Relaxed structures: amorphous SiO2/HfO2 with an oxide layer of 75% Sc and 25% Dy

Each slab has the added oxide between SiO2 below and HfO2 above. Learned potentials melted, quenched and relaxed it. DFT then relaxed only its middle, for up to 12 steps.

A slab (Dy2Hf24O108Sc6Si24), relaxed in r2SCAN:
164
Lattice="10.5 0 0 0 10.5 0 0 0 29" pbc="T T F"
O 3.771 7.743 5.3
O 9.585 5.311 5.403
O 9.465 2.635 5.526
O 9.933 0.17 5.578
O 1.26 6.575 5.577
O 5.697 9.625 5.58
O 1.648 9.165 5.678
O 7.476 1.032 5.941
Si 2.315 7.725 5.996
O 9.752 8.157 5.956
Si 10.224 6.617 6.141
O 6.062 6.858 6.071
Si 5.131 8.196 6.087
Si 9.016 1.282 6.294
O 4.958 1.707 6.277
Si 9.757 3.975 6.332
Si 0.182 9.459 6.294
Si 6.038 0.501 6.403
O 5.662 4.224 6.645
O 0.708 3.971 7.049
Si 4.71 3.021 7.215
O 3.136 3.356 7.243
Si 5.891 5.716 7.245
O 8.655 4.036 7.52
O 2.402 7.455 7.606
O 9.818 6.382 7.713
O 4.741 8.423 7.658
O 9.345 1.273 7.915
O 0.458 9.829 7.87
O 6.136 0.165 7.963
Si 1.774 3.389 8.114
O 4.539 5.926 8.137
O 7.151 5.95 8.234
Si 8.667 5.42 8.354
Si 3.788 7.325 8.413
O 1.317 1.88 8.545
Si 0.189 0.711 8.703
O 5.104 2.772 8.759
O 2.021 4.208 9.465
Si 5.675 10.442 9.483
O 4.03 10.358 9.682
O 9.019 5.25 9.911
O 3.343 7.8 9.9
O 6.208 8.982 10.004
O 0.02 0.233 10.205
Si 5.917 2.796 10.178
O 7.385 3.418 10.288
O 6.083 1.182 10.462
Si 3.469 9.223 10.657
Si 1.893 4.598 11.032
Si 8.577 4.211 11.09
O 5.566 6.5 11.073
O 5.071 3.728 11.201
O 0.754 5.69 11.212
Si 5.942 8.063 11.341
O 9.669 3.027 11.375
O 3.212 5.42 11.54
O 2.164 9.666 11.502
Si 0.565 10.204 11.625
Si 4.808 5.219 11.835
O 4.516 8.85 11.898
O 1.664 3.293 11.998
O 10.382 8.79 11.993
Sc 1.198 7.134 12.389
O 7.084 8.313 12.374
Si 0.247 2.643 12.523
O 8.302 4.943 12.496
O 0.431 1.012 12.555
Sc 8.818 7.947 13.128
O 5.133 5.286 13.385
O 10.391 6.543 13.684
O 2.49 7.258 13.929
O 10.326 3.143 14.019
Dy 3.465 9.124 13.976
O 1.493 9.841 14.212
Sc 9.035 5.174 14.383
O 9.232 9.391 14.476
O 8.088 6.931 14.716
Si 0.219 9.644 15.141
Sc 5.218 5.839 15.229
O 5.081 7.925 15.169
Sc 1.485 6.508 15.565
O 4.135 10.179 15.838
O 6.918 4.958 15.939
O 0.089 5.091 15.949
O 3.352 5.501 16.025
O 0.261 8.229 16.01
O 0.042 0.418 16.139
Sc 8.602 8.176 16.105
Dy 0.351 2.724 16.183
Si 5.347 9.155 16.173
O 6.906 9.589 16.235
O 9.287 3.562 17.553
O 1.682 3.899 17.738
O 1.763 1.314 17.845
O 5.145 3.893 17.807
O 5.308 6.399 17.799
O 8.711 6.424 17.796
O 1.663 6.496 17.83
O 5.068 8.979 17.775
Hf 6.898 5.103 17.89
O 8.84 9.118 17.914
O 1.828 9.274 17.922
O 5.337 1.046 18
O 8.757 1.074 18.006
Hf 3.482 5.11 18.039
Hf 10.495 5.167 18.149
Hf 0.075 10.367 18.229
Hf 3.484 10.426 18.198
Hf 7.107 10.425 18.258
O 7.137 3.639 19.314
Hf 5.28 2.548 19.36
Hf 8.844 2.539 19.388
Hf 1.777 2.604 19.44
Hf 5.255 7.686 19.428
Hf 1.792 7.836 19.408
Hf 8.758 7.717 19.451
O 3.481 3.68 19.607
O 6.966 8.914 19.579
O 0.035 3.744 19.711
O 0.036 8.899 19.681
O 3.564 8.957 19.681
O 0.071 1.148 19.846
O 3.488 1.163 19.832
O 3.512 6.396 19.766
O 7.005 6.387 19.831
O 10.461 6.403 19.841
O 7.037 1.185 19.908
O 1.764 2.292 21.526
O 5.27 2.292 21.52
O 8.768 2.293 21.523
O 1.769 7.543 21.536
O 5.271 7.544 21.536
O 8.773 7.546 21.537
O 1.77 5.017 21.724
O 5.27 5.018 21.719
O 8.769 5.02 21.724
O 1.768 10.266 21.723
O 5.269 10.264 21.722
O 8.769 10.265 21.73
Hf 0.018 0.883 22.012
Hf 3.519 0.882 22.006
Hf 7.019 0.88 22.008
Hf 0.02 6.136 22.018
Hf 3.52 6.135 22.017
Hf 7.019 6.135 22.016
Hf 1.769 3.546 23.11
Hf 5.269 3.545 23.104
Hf 8.767 3.544 23.108
Hf 1.769 8.8 23.119
Hf 5.268 8.799 23.119
Hf 8.769 8.797 23.122
O 0.015 2.253 23.483
O 3.52 2.253 23.475
O 7.018 2.251 23.477
O 0.019 4.693 23.538
O 3.521 4.693 23.537
O 7.017 4.692 23.537
O 0.022 7.505 23.493
O 3.519 7.505 23.49
O 7.02 7.503 23.492
O 0.02 9.948 23.544
O 3.519 9.949 23.54
O 7.016 9.946 23.544

A slab (Dy2Hf24O108Sc6Si24), relaxed in r2SCAN:
164
Lattice="10.5 0 0 0 10.5 0 0 0 29" pbc="T T F"
O 0.125 0.099 5.306
O 0.422 7.996 5.364
O 2.744 9.601 5.513
O 8.546 9.056 5.61
O 8.246 1.367 5.731
Si 1.164 9.407 5.772
O 7.656 3.997 5.915
O 8.871 6.288 5.874
Si 9.131 0.048 6.013
Si 9.46 7.758 6.094
O 4.395 0.877 6.463
O 6.388 6.367 6.45
O 4.925 8.612 6.528
Si 7.702 5.45 6.649
Si 7.792 2.586 6.72
Si 3.871 9.848 6.698
O 3.899 6.18 7.171
Si 5.206 7.167 7.211
O 3.931 3.467 7.274
O 6.352 2.299 7.374
O 1.158 9.436 7.384
Si 4.771 2.083 7.506
O 9.299 10.493 7.643
O 9.624 7.905 7.729
O 8.867 2.793 7.932
Si 3.706 4.853 8.106
Si 10.282 9.322 8.19
O 7.91 5.144 8.255
O 3.472 9.816 8.286
O 2.251 5.004 8.805
O 5.641 7.363 8.776
O 4.45 1.598 9.019
Si 8.786 3.986 9.043
O 4.86 4.88 9.247
O 10.238 4.571 9.51
Si 3.723 0.25 9.584
Si 1.104 5.435 9.849
O 10.424 9.399 9.779
Si 5.395 6.236 9.931
O 0.874 7.024 9.87
O 2.265 0.443 10.274
O 7.94 3.481 10.323
O 4.815 10.226 10.7
O 6.728 5.79 10.768
Si 0.143 8.151 10.822
O 4.363 6.765 11.041
O 9.202 7.543 11.209
O 1.8 5.15 11.275
Si 7.095 4.277 11.446
O 2.218 2.608 11.524
Si 1.657 1.067 11.661
O 0.033 1.075 11.969
O 5.871 3.535 12.076
O 0.979 8.648 12.104
Si 5.217 9.833 12.222
Sc 7.74 7.048 12.276
Si 1.794 3.98 12.366
O 6.75 9.181 12.384
O 8.203 4.95 12.504
Si 4.344 7.061 12.638
O 0.23 3.821 12.669
O 4.105 8.705 12.665
O 2.514 0.497 12.899
Dy 4.26 2.395 13.001
O 5.206 0.455 13.336
O 2.994 6.52 13.342
O 5.779 6.742 13.296
Si 9.696 1.368 13.356
Si 9.377 4.196 13.444
O 8.717 2.686 13.474
O 2.849 3.955 13.552
Sc 2.134 9.121 13.65
O 8.59 0.176 13.777
O 8.423 8.016 13.899
Si 7.58 9.408 13.866
O 0.169 1.378 14.615
O 9.713 5.183 14.615
Si 2.764 6.73 14.986
O 1.358 7.562 15.046
O 4.479 2.252 15.161
O 3.974 7.779 15.211
O 6.599 9.409 15.151
Sc 5.939 7.264 15.432
Sc 9.601 6.987 15.495
O 2.378 9.871 15.55
Dy 4.474 0.152 15.761
O 2.646 5.434 15.924
Sc 9.722 0.414 16.041
O 7.766 6.43 15.989
O 9.99 9.027 16.037
Sc 4.244 4.016 16.059
O 5.505 5.481 16.143
Hf 1.32 8.83 17.003
O 0.195 6.851 17.326
O 5.546 7.961 17.423
O 0.618 0.53 17.47
O 5.883 0.41 17.619
O 3.318 0.741 17.626
O 5.763 3.551 17.613
Hf 7.077 5.46 17.648
O 8.425 0.447 17.67
O 8.295 3.749 17.71
O 0.659 3.769 17.724
O 3.168 3.787 17.786
O 2.71 7.457 17.794
Hf 1.795 5.544 17.983
Hf 1.844 2.111 18.159
Hf 7.052 2.089 18.219
O 8.021 7.383 18.169
Hf 7.034 9.161 18.176
O 0.338 8.984 18.927
O 5.584 5.725 19.071
Hf 4.324 7.525 19.117
Hf 9.688 7.255 19.24
Hf 9.842 0.277 19.274
Hf 4.437 0.368 19.289
Hf 4.56 3.926 19.302
Hf 9.729 3.86 19.251
O 0.419 5.6 19.51
O 0.421 2.019 19.573
O 3.134 5.613 19.636
O 5.708 9.168 19.608
O 5.676 2.106 19.653
O 8.408 2.09 19.723
O 8.39 5.462 19.665
O 3.21 9.219 19.71
O 8.424 9.277 19.749
O 3.121 2.135 19.755
O 4.304 0.374 21.371
O 9.556 0.375 21.383
O 4.304 3.881 21.376
O 9.555 3.878 21.384
O 4.303 7.374 21.373
O 9.556 7.372 21.383
O 1.777 0.374 21.569
O 7.028 0.375 21.573
O 1.774 3.878 21.563
O 7.029 3.876 21.573
O 1.774 7.372 21.569
O 7.028 7.376 21.575
Hf 2.893 2.127 21.851
Hf 8.146 2.125 21.863
Hf 2.894 5.625 21.855
Hf 8.146 5.627 21.867
Hf 2.892 9.123 21.853
Hf 8.144 9.126 21.865
Hf 0.311 0.373 22.964
Hf 5.554 0.374 22.957
Hf 0.312 3.874 22.964
Hf 5.558 3.875 22.96
Hf 0.309 7.372 22.967
Hf 5.553 7.375 22.961
O 4.261 2.126 23.325
O 9.516 2.125 23.338
O 4.26 5.634 23.334
O 9.513 5.631 23.343
O 4.261 9.127 23.326
O 9.517 9.127 23.336
O 1.458 2.127 23.38
O 6.702 2.125 23.384
O 1.458 5.62 23.387
O 6.702 5.624 23.389
O 1.459 9.122 23.386
O 6.703 9.126 23.389

A slab (Dy2Hf24O108Sc6Si24), relaxed in r2SCAN:
164
Lattice="10.5 0 0 0 10.5 0 0 0 29" pbc="T T F"
O 7.008 1.477 5.332
O 7.602 4.289 5.365
O 7.91 9.407 5.417
O 3.692 1.853 5.532
O 3.615 4.779 5.633
O 8.846 6.849 5.59
O 2.352 7.379 5.708
O 5.194 10.15 5.736
O 0.074 8.82 5.94
O 2.514 9.981 6.034
Si 6.789 10.482 5.976
Si 7.038 2.917 6.102
Si 9.007 8.393 6.143
Si 7.943 5.652 6.237
Si 3.836 0.393 6.286
Si 3.943 3.288 6.287
Si 1.629 8.667 6.428
Si 2.973 6.073 6.455
O 6.534 6.389 6.55
O 5.534 3.272 6.642
O 1.665 5.462 7.206
O 8.116 2.613 7.268
O 2.869 3.189 7.516
O 4.109 6.675 7.461
O 8.678 5.124 7.601
O 6.96 10.434 7.597
O 8.649 8.45 7.741
O 0.127 3.354 7.82
O 3.984 0.674 7.891
Si 5.672 6.67 7.881
Si 1.584 4.051 7.984
Si 9.042 3.619 8.116
O 1.655 8.47 8.055
Si 7.398 9.168 8.517
O 6.181 8.06 8.576
O 5.913 5.393 8.849
O 1.753 0.3 9.159
Si 3.318 0.683 9.299
Si 1.187 9.297 9.405
O 1.701 4.405 9.593
O 8.926 3.44 9.696
O 10.158 9.517 9.826
O 7.655 9.626 10.034
O 3.354 2.052 10.127
O 4.106 10.072 10.208
Si 6.14 4.728 10.316
O 6.262 3.114 10.36
O 1.953 8.706 10.725
O 7.582 5.317 10.914
Si 9.009 9.682 10.991
Si 8.831 4.287 11.087
Si 1.311 4.341 11.161
O 4.866 5.127 11.232
O 10.304 4.927 11.409
Si 3.158 9.543 11.421
Sc 7.097 1.796 11.53
Si 2.758 1.989 11.642
O 8.76 0.631 11.72
O 1.319 2.76 11.662
O 2.645 0.445 12.149
O 2.442 5.048 12.122
O 9.185 8.576 12.118
O 8.454 3.182 12.199
Si 3.982 4.511 12.446
O 3.967 8.634 12.429
O 3.832 2.854 12.475
O 6.647 1.718 13.525
O 0.243 0.257 13.838
O 4.786 4.712 13.811
Dy 9.094 1.763 13.882
Si 4.187 8.586 14.031
O 5.386 7.488 14.18
Dy 9.446 8.873 14.197
Sc 6.102 3.408 14.499
O 4.693 10.038 14.564
O 2.805 8.191 14.741
O 8.103 3.801 14.814
O 8.103 10.436 14.796
O 8.032 7.161 14.87
Si 6.469 7.291 15.345
Hf 1.294 0.574 15.435
Hf 6.284 0.312 15.454
O 2.46 2.312 15.562
O 2.657 5.144 15.767
O 10.406 5.86 15.834
Sc 1.748 6.901 15.8
O 10.326 1.829 15.88
Hf 8.525 5.316 15.904
O 0.438 9.061 15.924
O 5.718 2.185 16.012
O 6.37 5.829 16.109
O 6.26 8.603 16.302
Si 2.515 3.684 16.401
O 1.241 3.749 17.52
O 6.556 0.275 17.561
O 1.336 0.407 17.564
O 3.724 3.649 17.573
O 9.033 4.079 17.606
O 1.26 7.215 17.742
O 3.892 7.403 17.679
Sc 5.052 5.585 17.831
O 9.181 7.343 17.778
O 4.081 0.178 17.865
O 9.328 0.254 17.861
Hf 10.487 2 17.94
Hf 0.047 9.032 17.951
Sc 5.317 2.063 18.076
Sc 10.499 5.61 18.139
Hf 5.296 8.966 18.153
O 6.251 4.069 18.311
O 6.269 6.938 18.606
Hf 2.675 0.324 19.265
Hf 7.871 0.31 19.25
Hf 7.883 3.723 19.322
Hf 2.65 7.273 19.293
O 1.437 2.053 19.44
Hf 2.586 3.775 19.369
Hf 7.979 7.437 19.381
O 1.508 9.091 19.374
O 6.777 1.967 19.51
O 6.753 9.163 19.545
O 9.272 2.164 19.638
O 1.415 5.471 19.556
O 3.962 5.509 19.687
O 3.967 2.101 19.761
O 8.972 5.559 19.765
O 3.99 8.974 19.809
O 9.286 9.059 19.772
O 2.824 0.315 21.437
O 8.073 0.297 21.436
O 2.824 3.808 21.43
O 8.073 3.798 21.431
O 2.823 7.317 21.433
O 8.073 7.301 21.434
O 0.103 0.308 21.632
O 5.353 0.306 21.629
O 0.103 3.805 21.632
O 5.353 3.805 21.626
O 0.101 7.31 21.633
O 5.353 7.309 21.628
Hf 4.237 2.056 21.915
Hf 9.489 2.055 21.918
Hf 4.241 5.557 21.912
Hf 9.491 5.554 21.917
Hf 4.236 9.058 21.919
Hf 9.487 9.057 21.921
Hf 1.573 0.31 23.023
Hf 6.822 0.3 23.02
Hf 1.578 3.808 23.018
Hf 6.826 3.8 23.016
Hf 1.575 7.311 23.02
Hf 6.824 7.301 23.019
O 8.118 2.049 23.389
O 0.428 2.06 23.448
O 2.871 2.063 23.392
O 5.677 2.054 23.443
O 8.123 5.545 23.389
O 0.433 5.56 23.443
O 2.874 5.561 23.384
O 5.68 5.554 23.44
O 8.118 9.046 23.395
O 0.426 9.062 23.449
O 2.869 9.062 23.393
O 5.676 9.053 23.447

A slab (Dy2Hf24O108Sc6Si24), relaxed in r2SCAN:
164
Lattice="10.5 0 0 0 10.5 0 0 0 29" pbc="T T F"
O 0.666 5.363 5.291
O 9.705 2.914 5.373
O 4.953 0.424 5.732
O 2.442 7.147 5.661
O 10.183 0.298 5.8
O 7.594 1.298 5.811
O 0.193 8.203 5.898
O 2.316 9.972 5.898
Si 9.18 1.547 6.15
Si 10.303 4.247 6.107
O 4.221 5.457 6.139
Si 0.956 6.766 6.115
O 5.508 2.968 6.267
Si 6.073 1.426 6.414
O 6.653 5.391 6.405
O 4.506 8.368 6.36
Si 0.749 9.684 6.363
Si 3.874 9.891 6.435
O 9.153 5.271 6.566
Si 3.725 6.947 6.597
Si 5.353 4.503 6.784
O 0.578 3.699 7.428
Si 7.882 5.614 7.41
O 9.308 1.839 7.748
O 0.909 6.389 7.714
O 6.154 0.969 7.98
O 0.769 9.697 7.997
O 3.804 10.355 7.999
O 7.91 7.113 8.061
O 3.369 6.848 8.193
O 5.13 4.514 8.405
Si 10.492 2.656 8.524
O 7.689 4.542 8.631
Si 4.909 0.551 8.948
O 1.204 1.643 8.902
Si 2.011 6.292 8.899
Si 1.24 0.042 9.323
Si 6.312 4.416 9.515
Si 8.3 7.441 9.588
O 9.454 8.558 9.721
O 4.207 1.765 9.821
O 2.368 4.98 9.755
O 9.991 3.323 9.884
O 1.377 7.311 10.013
O 2.566 9.848 10.053
O 5.257 10.016 10.122
O 9.267 6.282 10.284
O 4.397 7.696 10.292
O 6.173 3.144 10.466
O 6.053 5.629 10.53
Si 10.388 7.484 10.59
O 7.1 7.912 10.58
Si 3.928 9.214 10.644
O 0.219 10.419 10.575
Si 5.726 7.103 11.003
Si 4.774 2.583 11.133
Si 2.437 4.882 11.408
Si 10.316 3.336 11.478
O 3.666 3.76 11.657
O 0.911 4.474 11.82
O 0.586 2.007 11.958
Si 0.325 0.424 12.104
O 10.449 7.812 12.146
O 8.873 3.48 12.189
O 2.777 6.163 12.286
O 3.857 9.212 12.268
O 5.129 1.942 12.543
O 5.55 7.27 12.589
O 1.454 10.212 13.035
O 9.531 0.16 13.051
Dy 8.517 8.606 13.177
Dy 1.919 7.891 13.325
Si 5.048 8.646 13.32
O 6.315 9.634 13.389
Si 8.016 3.429 13.561
O 6.595 4.18 13.585
Sc 4.539 3.791 13.964
O 7.758 7.032 14.202
Sc 6.027 0.996 14.323
O 7.845 1.984 14.305
O 4.117 8.438 14.607
O 8.892 4.19 14.729
O 10.25 8.576 14.686
Hf 0.321 0.015 14.867
O 0.621 2.064 15.022
O 4.361 2.082 15.039
O 2.728 4.044 15.054
O 5.064 5.43 15.221
Sc 7.255 5.61 15.258
O 1.916 7.043 15.346
O 2.131 0.021 15.748
Hf 2.519 2.163 15.912
O 6.215 0.211 16.04
Hf 9.313 2.616 16.009
O 9.381 0.56 16.235
Hf 3.397 5.598 16.235
Sc 10.474 7.147 16.175
Sc 3.163 8.844 16.358
O 8.748 6.132 16.613
O 0.145 3.372 17.338
O 7.985 3.416 17.375
O 3.468 7.188 17.483
O 0.241 8.662 17.488
O 3.983 4.39 17.63
O 7.671 8.914 17.764
O 4.299 9.519 17.821
O 2.59 2.078 17.876
O 0.706 6.112 17.885
Hf 6.139 10.393 17.931
Sc 9.463 5.011 18.091
Hf 9.4 10.146 18.112
O 5.532 1.712 18.581
O 7.892 0.835 18.753
O 0.284 0.784 18.9
O 5.832 6.698 18.968
Hf 4.093 3.099 19.055
Hf 0.747 2.613 19.157
Hf 7.394 2.703 19.203
Hf 4.26 7.955 19.197
Hf 0.493 7.598 19.264
Hf 7.5 7.623 19.31
O 9.138 6.434 19.446
O 9.359 3.539 19.688
O 2.292 8.465 19.697
O 2.303 3.736 19.829
O 5.872 3.887 19.787
O 9.419 8.949 19.776
O 5.915 9.142 19.773
O 0.584 2.525 21.41
O 4.087 2.523 21.405
O 7.585 2.527 21.405
O 0.592 7.776 21.392
O 4.087 7.774 21.403
O 7.586 7.776 21.396
O 0.592 5.051 21.595
O 4.09 5.05 21.595
O 7.59 5.054 21.593
O 0.59 10.305 21.589
O 4.091 10.302 21.602
O 7.588 10.304 21.596
Hf 2.34 3.935 21.889
Hf 5.84 3.937 21.884
Hf 9.338 3.939 21.89
Hf 2.339 9.188 21.881
Hf 5.84 9.188 21.886
Hf 9.339 9.191 21.875
Hf 0.589 1.27 22.99
Hf 4.09 1.273 22.991
Hf 7.59 1.275 22.989
Hf 0.592 6.527 22.978
Hf 4.091 6.521 22.986
Hf 7.591 6.526 22.981
O 9.341 7.822 23.346
O 2.336 0.125 23.41
O 5.842 0.125 23.417
O 9.341 0.127 23.406
O 2.339 2.567 23.365
O 5.837 2.568 23.36
O 9.333 2.571 23.367
O 2.342 5.377 23.411
O 5.84 5.375 23.409
O 9.341 5.382 23.409
O 2.334 7.819 23.356
O 5.843 7.816 23.358

A slab (Dy2Hf24O108Sc6Si24), relaxed in r2SCAN:
164
Lattice="10.5 0 0 0 10.5 0 0 0 29" pbc="T T F"
O 9.567 7.525 5.143
O 6.724 8.22 5.122
O 1.742 6.793 5.599
O 4.538 7.1 5.643
Si 8.147 7.855 5.911
Si 0.199 6.823 6.121
Si 5.357 8.448 6.06
O 7.968 3.675 6.291
O 10.166 5.298 6.371
Si 3.17 6.574 6.371
O 4.016 9.436 6.402
O 6.979 1.038 6.584
O 5.403 3.307 6.572
O 3.407 5.007 6.622
O 8.493 9.266 6.693
O 7.877 6.436 6.755
Si 6.842 2.643 6.919
Si 8.683 5.002 6.977
O 6.141 8.973 7.417
Si 7.304 10.127 7.404
Si 4.506 4.257 7.538
O 0.11 7.643 7.523
O 3.148 7.397 7.776
Si 3.329 9.028 7.85
O 1.824 9.548 8.1
O 6.963 2.756 8.529
O 3.683 3.305 8.549
O 5.345 5.358 8.451
O 8.854 4.557 8.55
Si 0.592 8.653 8.687
O 7.638 0.006 8.931
O 9.391 1.949 9.177
O 4.172 9.455 9.166
O 10.077 9.801 9.17
Si 8.356 3.219 9.33
Si 9.022 0.4 9.639
O 1.829 4.998 9.798
O 0.999 7.646 9.894
Si 3.107 3.963 9.96
Si 5.52 5.76 10.013
O 5.145 7.308 10.184
Si 4.75 8.827 10.536
O 7.035 5.727 10.579
Si 1.021 6.189 10.632
O 4.382 4.751 10.687
O 2.65 2.704 10.88
O 8.328 3.671 10.891
O 9.938 5.836 10.928
O 5.877 9.906 10.981
O 8.595 0.097 11.168
Si 8.438 5.266 11.356
O 3.722 8.579 11.809
Si 7.31 9.791 11.779
O 2.073 6.431 11.875
O 7.4 8.22 12.079
Si 1.723 2.563 12.196
O 0.329 3.34 12.208
O 1.339 0.998 12.554
Si 3.243 7.242 12.639
O 8.164 5.719 12.91
O 4.527 6.281 13.062
O 7.174 0.083 13.187
O 2.53 3.275 13.465
Sc 6.669 7.14 13.488
O 0.383 5.816 13.892
Si 0.702 0.587 13.993
O 5.911 3.7 14.019
Sc 4.063 4.437 14.014
O 9.98 10.013 14.01
Sc 0.245 3.827 14.08
O 2.639 7.755 14.079
O 4.777 0.633 14.253
Si 6.125 10.231 14.324
O 5.543 8.701 14.361
O 8.754 3.937 14.711
O 8.306 7.991 14.692
O 0.473 1.927 14.931
O 1.873 10.449 14.89
Si 7.146 4.056 15.01
Hf 9.283 6.111 14.952
Sc 3.555 9.412 14.99
Si 9.496 8.997 15.19
O 7.138 5.666 15.458
O 3.235 5.392 15.611
O 0.063 7.817 15.585
O 6.732 0.175 15.764
Hf 1.818 6.806 15.778
Sc 5.305 1.717 15.993
O 3.74 2.981 16.124
Sc 2.124 1.619 16.212
O 0.264 5.164 16.191
O 6.688 3.261 16.387
O 3.749 0.328 16.495
O 9.293 9.752 16.591
O 2.896 8.363 16.708
Hf 3.406 4.459 17.512
O 1.609 3.225 17.686
Dy 7.15 4.952 17.831
O 8.995 6.255 17.835
O 1.96 5.943 17.911
Dy 7.22 10.222 17.859
O 1.65 0.545 17.981
O 5.443 1.072 18.002
O 5.019 5.663 18.007
O 8.902 3.679 18.053
O 8.936 1.085 18.193
Hf 0.065 4.655 18.155
Hf 3.787 9.866 18.23
O 5.542 8.759 18.35
Hf 10.299 10.09 18.378
O 0.43 8.308 19.087
O 8.565 9.053 19.068
O 3.661 3.16 19.181
Hf 1.797 2.018 19.508
O 6.84 3.416 19.523
Hf 5.132 7.077 19.48
Hf 9.002 7.26 19.533
Hf 8.681 2.351 19.623
Hf 1.907 7.079 19.623
O 3.387 8.377 19.569
Hf 5.369 2.113 19.682
O 0.155 3.208 19.788
O 7.076 6.372 19.834
O 3.57 0.643 19.968
O 0.117 5.895 19.994
O 0.192 0.627 20.094
O 7.076 0.858 20.074
O 3.561 5.894 20.123
O 1.833 1.861 21.702
O 5.344 1.862 21.699
O 8.838 1.868 21.699
O 1.841 7.11 21.694
O 5.336 7.113 21.697
O 8.836 7.116 21.694
O 1.838 4.581 21.89
O 5.337 4.583 21.887
O 8.837 4.588 21.894
O 1.835 9.833 21.892
O 5.337 9.835 21.896
O 8.836 9.838 21.89
Hf 3.586 0.447 22.182
Hf 0.086 0.453 22.183
Hf 7.087 0.454 22.184
Hf 0.089 5.7 22.177
Hf 3.587 5.699 22.177
Hf 7.086 5.702 22.177
Hf 1.836 3.114 23.285
Hf 5.338 3.116 23.281
Hf 8.837 3.115 23.286
Hf 1.836 8.361 23.28
Hf 5.336 8.362 23.283
Hf 8.836 8.366 23.279
O 0.089 7.069 23.648
O 0.084 1.82 23.66
O 3.589 1.819 23.652
O 7.091 1.821 23.659
O 0.088 4.263 23.709
O 3.588 4.261 23.707
O 7.085 4.264 23.706
O 3.587 7.067 23.652
O 7.086 7.07 23.651
O 0.085 9.511 23.707
O 3.583 9.509 23.71
O 7.087 9.511 23.709

A slab (Dy2Hf24O108Sc6Si24), relaxed in r2SCAN:
164
Lattice="10.5 0 0 0 10.5 0 0 0 29" pbc="T T F"
O 8.241 4.316 5.254
O 5.349 4.508 5.386
O 0.232 5.026 5.373
O 10.277 2.437 5.775
O 2.716 5.594 5.787
O 0.695 7.567 5.843
Si 9.689 3.949 5.959
O 0.072 10.287 6.021
Si 6.854 4.629 6.068
O 8.18 1.117 6.215
Si 1.188 6.043 6.19
O 2.595 9.152 6.202
Si 3.985 4.705 6.312
O 5.634 1.477 6.435
Si 0.996 9.025 6.51
Si 9.772 1.103 6.573
O 3.477 3.138 6.55
O 6.851 6.189 6.578
O 5.046 8.304 7.015
Si 7.044 1.832 7.13
Si 4.295 1.884 7.247
O 6.988 3.467 7.22
Si 3.743 9.258 7.351
Si 5.669 6.847 7.517
O 3.729 0.395 7.565
O 9.613 4.097 7.586
O 4.532 5.652 7.562
O 0.929 5.877 7.801
O 0.747 9.041 8.12
O 9.845 1.242 8.225
O 7.288 1.22 8.626
O 4.702 2.615 8.632
Si 10.188 5.199 8.625
O 3.22 8.6 8.744
O 8.946 6.193 8.909
O 6.398 7.083 8.942
Si 1.798 9.066 9.373
Si 10.473 0.661 9.597
O 1.516 0.116 9.765
O 0.353 4.37 9.844
Si 7.647 6.544 9.836
O 2.488 2.655 10.007
O 9.495 9.941 9.988
Si 6.695 1.281 10.184
Si 4.103 2.682 10.161
O 5.102 1.445 10.643
O 10.457 1.909 10.611
Si 1.037 3.139 10.658
O 7.236 5.309 10.742
O 8.048 7.829 10.735
O 1.668 8.189 10.701
O 7.094 10.359 10.927
Si 8.41 9.342 11.008
O 7.465 2.322 11.193
O 4.381 3.911 11.222
O 3.694 6.482 11.596
Si 2.184 7.141 11.837
O 1.054 6.033 11.911
O 1.271 3.412 12.193
Sc 7.453 4.122 12.26
Si 4.104 5.077 12.354
O 8.943 9.575 12.49
Sc 7.736 1.048 12.898
O 9.133 4.893 13.11
O 5.569 5 13.202
O 2.153 7.952 13.271
Hf 0.922 4.839 13.521
O 3.006 4.997 13.54
Dy 0.147 9.032 13.811
O 7.52 2.827 13.909
O 9.298 0.863 14.102
O 10.077 6.979 14.082
Si 8.89 5.962 14.34
O 6.757 10.471 14.263
O 1.279 0.595 14.428
O 7.326 6.427 14.353
O 0.354 3.188 14.62
Si 0.096 1.642 14.746
Si 5.92 5.671 14.721
O 4.243 9.232 14.92
Sc 2.854 7.121 15.024
O 4.72 6.558 15.199
Si 5.516 10.139 15.271
O 1.46 5.623 15.595
O 9.158 5.129 15.726
O 9.622 9.101 15.724
O 4.821 1.055 15.788
Dy 2.772 0.027 15.908
Hf 8.285 0.08 15.922
Sc 7.966 3.372 15.854
O 6.247 4.623 15.967
O 1.723 8.525 16.039
O 9.936 1.497 16.236
O 6.457 9.509 16.483
O 7.246 1.691 16.684
Hf 0.36 5.025 17.155
Hf 0.265 8.797 17.465
O 1.301 0.158 17.689
O 1.328 3.24 17.678
O 4.056 3.382 17.658
O 9.304 3.535 17.713
Hf 5.366 1.656 17.795
O 9.999 6.903 17.786
O 9.195 10.3 17.839
O 3.959 10.379 17.834
Hf 5.405 4.979 18.008
O 4.509 6.928 17.971
Hf 0.014 1.776 18.211
Sc 5.436 8.851 18.259
O 6.363 3.24 18.632
O 1.81 5.469 18.686
O 7.171 5.603 18.714
O 6.308 0.29 18.928
O 1.774 8.493 18.952
O 7.163 8.364 19.086
Hf 2.755 3.388 19.223
Hf 8.603 6.888 19.331
Sc 8.157 3.682 19.384
Hf 3.022 6.932 19.354
Hf 2.682 10.443 19.373
Hf 8.081 10.191 19.475
O 1.519 1.695 19.664
O 4.064 1.706 19.698
O 9.145 1.662 19.76
O 4.187 5.057 19.784
O 9.489 5.166 19.915
O 4.152 8.749 19.891
O 9.56 8.69 19.866
O 2.988 3.424 21.487
O 8.238 3.417 21.488
O 2.987 6.919 21.487
O 8.237 6.921 21.487
O 2.986 10.418 21.486
O 8.236 10.42 21.488
O 0.268 3.419 21.683
O 5.516 3.419 21.685
O 0.265 6.915 21.684
O 5.516 6.921 21.682
O 0.263 10.418 21.684
O 5.517 10.42 21.684
Hf 4.404 1.669 21.968
Hf 9.652 1.669 21.97
Hf 4.402 5.17 21.97
Hf 9.652 5.166 21.97
Hf 4.402 8.67 21.969
Hf 9.651 8.666 21.969
Hf 1.74 3.418 23.073
Hf 6.99 3.418 23.074
Hf 1.739 6.916 23.073
Hf 6.988 6.919 23.072
Hf 1.738 10.417 23.071
Hf 6.99 10.419 23.075
O 3.036 1.67 23.439
O 8.287 1.672 23.445
O 3.036 5.172 23.445
O 8.284 5.17 23.442
O 3.037 8.668 23.444
O 8.287 8.669 23.445
O 0.595 1.669 23.496
O 5.844 1.668 23.499
O 0.593 5.167 23.5
O 5.843 5.17 23.497
O 0.595 8.667 23.494
O 5.845 8.671 23.496
